Relaxed structures from a DFT study of interstitial O next to interstitial O in HfZrO4 (Pc); polar orthorhombic phase, Hf and Zr in alternate (001) planes

They can include metastable forms, forms that only their symmetry keeps from distorting, and reference structures, such as a clean host or a free molecule. Many lattices were held, and may come from another functional. Learned potentials proposed many of the starting structures, and made any amorphous part.

A supercell with the defect (24 Hf, 98 O and 24 Zr atoms, charge +1, net moment 1 μB), relaxed in HSE06:
146
Lattice="-5.2731 -10.1022 5.0861 -5.25 5.0511 -10.1482 5.2808 -5.0511 -10.1641" pbc="T T T"
Zr -0.137 -1.248 -17.693
O -1.333 -4.807 -16.486
O -1.397 0.168 -16.458
O -0.687 -2.186 -15.891
O -3.38 -7.886 -15.225
Hf 0.278 -3.855 -15.223
Hf -2.443 -1.178 -15.198
Hf -2.313 -6.019 -15.101
O -3.822 -0.181 -13.959
O -1.178 0.187 -13.956
O -3.818 -5.214 -13.941
O -1.138 -4.805 -13.94
O -4.549 -2.868 -13.435
O 0.767 -2.855 -13.412
O -1.919 -2.158 -13.387
O -1.905 -7.142 -13.306
O -4.629 -8.083 -13.16
Zr -2.783 -8.891 -12.655
Zr -5.431 -6.26 -12.679
Zr 2.553 -3.83 -12.681
Zr -0.135 -1.174 -12.691
Zr -2.781 1.197 -12.685
Zr -0.096 -6.233 -12.649
Zr -2.781 -3.832 -12.637
O -4.006 -10.303 -11.399
O -1.377 -9.902 -11.446
O -4.032 -5.241 -11.408
O 1.241 -5.204 -11.399
O 3.826 -4.954 -11.361
O -1.39 -4.849 -11.401
O -4.022 -0.179 -11.403
O -1.402 0.207 -11.403
O -3.341 -2.85 -10.862
O 2.001 -2.836 -10.866
O -5.961 -2.206 -10.911
O -0.69 -2.184 -10.866
O -3.36 2.228 -10.877
O -3.293 -7.938 -10.8
O -5.947 -7.243 -10.813
O -0.673 -7.211 -10.84
Hf -2.435 -11.26 -10.184
Hf 0.21 -8.909 -10.204
Hf -5.063 -3.876 -10.163
Hf -5.059 -8.939 -10.144
Hf 2.774 -6.27 -10.127
Hf -2.435 -6.221 -10.145
Hf 0.19 -3.872 -10.145
Hf -2.432 -1.16 -10.149
Hf -5.075 1.164 -10.135
O -1.19 -9.868 -8.95
O -6.448 -4.921 -8.959
O -3.808 -10.289 -8.878
O -3.822 -5.234 -8.896
O 1.412 -5.243 -8.881
O -1.193 -4.865 -8.889
O -3.823 -0.194 -8.884
O -6.453 0.147 -8.879
O -1.207 0.188 -8.888
O 3.99 -4.936 -8.813
O -1.877 -12.274 -8.447
O 0.724 -7.932 -8.375
O 0.703 -2.87 -8.359
O -7.114 -2.249 -8.434
O -1.929 -2.178 -8.354
O -4.555 -7.949 -8.32
O 3.343 -7.263 -8.328
O -7.208 -7.213 -8.335
O -1.936 -7.22 -8.329
O -4.553 -2.89 -8.333
O -4.572 2.135 -8.308
Zr -7.999 -4.013 -7.855
Zr -0.081 -11.219 -7.811
Zr -2.768 -8.933 -7.601
Zr 2.484 -8.922 -7.607
Zr -5.395 -6.256 -7.629
Zr -0.16 -6.253 -7.623
Zr -2.776 -3.871 -7.61
Zr 2.448 -3.883 -7.572
Zr -5.4 -1.195 -7.6
Zr -0.169 -1.191 -7.61
Zr -2.772 1.185 -7.627
O -0.36 -12.71 -6.362
O 1.216 -10.279 -6.358
O -1.41 -10.098 -6.375
O -9.269 -5.116 -6.369
O -6.676 -4.817 -6.396
O -4.062 -10.269 -6.318
O 1.207 -5.255 -6.327
O -4.039 -5.241 -6.348
O -1.408 -4.891 -6.332
O -8.311 -2.528 -6.294
O -4.009 -0.192 -6.324
O -1.407 0.178 -6.329
O -3.347 -7.932 -5.789
O 1.926 -7.923 -5.781
O -0.741 -7.311 -5.83
O -5.983 -7.21 -5.802
O -3.348 -2.856 -5.79
O 1.899 -2.908 -5.761
O -0.723 -2.207 -5.8
O -3.342 2.211 -5.825
O -5.97 -2.144 -5.715
Hf -5.111 -8.899 -5.071
Hf 0.174 -8.948 -5.076
Hf -7.704 -6.202 -5.102
Hf -2.457 -6.243 -5.083
Hf -5.074 -3.869 -5.087
Hf 0.16 -3.89 -5.064
Hf -2.442 -1.179 -5.058
O -0.699 -12.285 -5.039
Hf -2.562 -11.217 -4.994
Hf 0.08 -14.211 -4.923
O -3.89 -10.251 -3.803
O -1.24 -9.887 -3.826
O -9.144 -5.314 -3.804
O -3.85 -5.227 -3.843
O -1.213 -4.88 -3.82
O -6.501 -4.832 -3.848
O -3.792 -0.157 -3.792
O -1.168 0.189 -3.782
O -4.568 -7.903 -3.284
O -7.202 -7.22 -3.307
O -1.936 -7.209 -3.278
O -4.562 -2.873 -3.266
O -1.923 -2.182 -3.264
O 0.672 -2.899 -3.245
O -2.042 -12.195 -3.068
Zr -5.433 -6.22 -2.566
Zr -2.786 -3.894 -2.559
Zr -2.784 -8.901 -2.537
Zr -0.148 -6.233 -2.544
Zr -0.166 -1.211 -2.513
O -4.043 -10.295 -1.289
O -1.395 -9.925 -1.285
O -4.034 -5.242 -1.289
O -1.402 -4.862 -1.26
O -5.989 -7.241 -0.77
O -3.354 -2.861 -0.756
O -3.337 -7.931 -0.749
O -0.71 -2.187 -0.668
Hf -2.446 -11.331 -0.07
Hf -5.102 -8.93 -0.043
Hf -2.424 -6.254 -0.021
O -3.867 -10.37 1.187
O -3.813 -5.218 1.219
O -4.478 -7.897 1.65
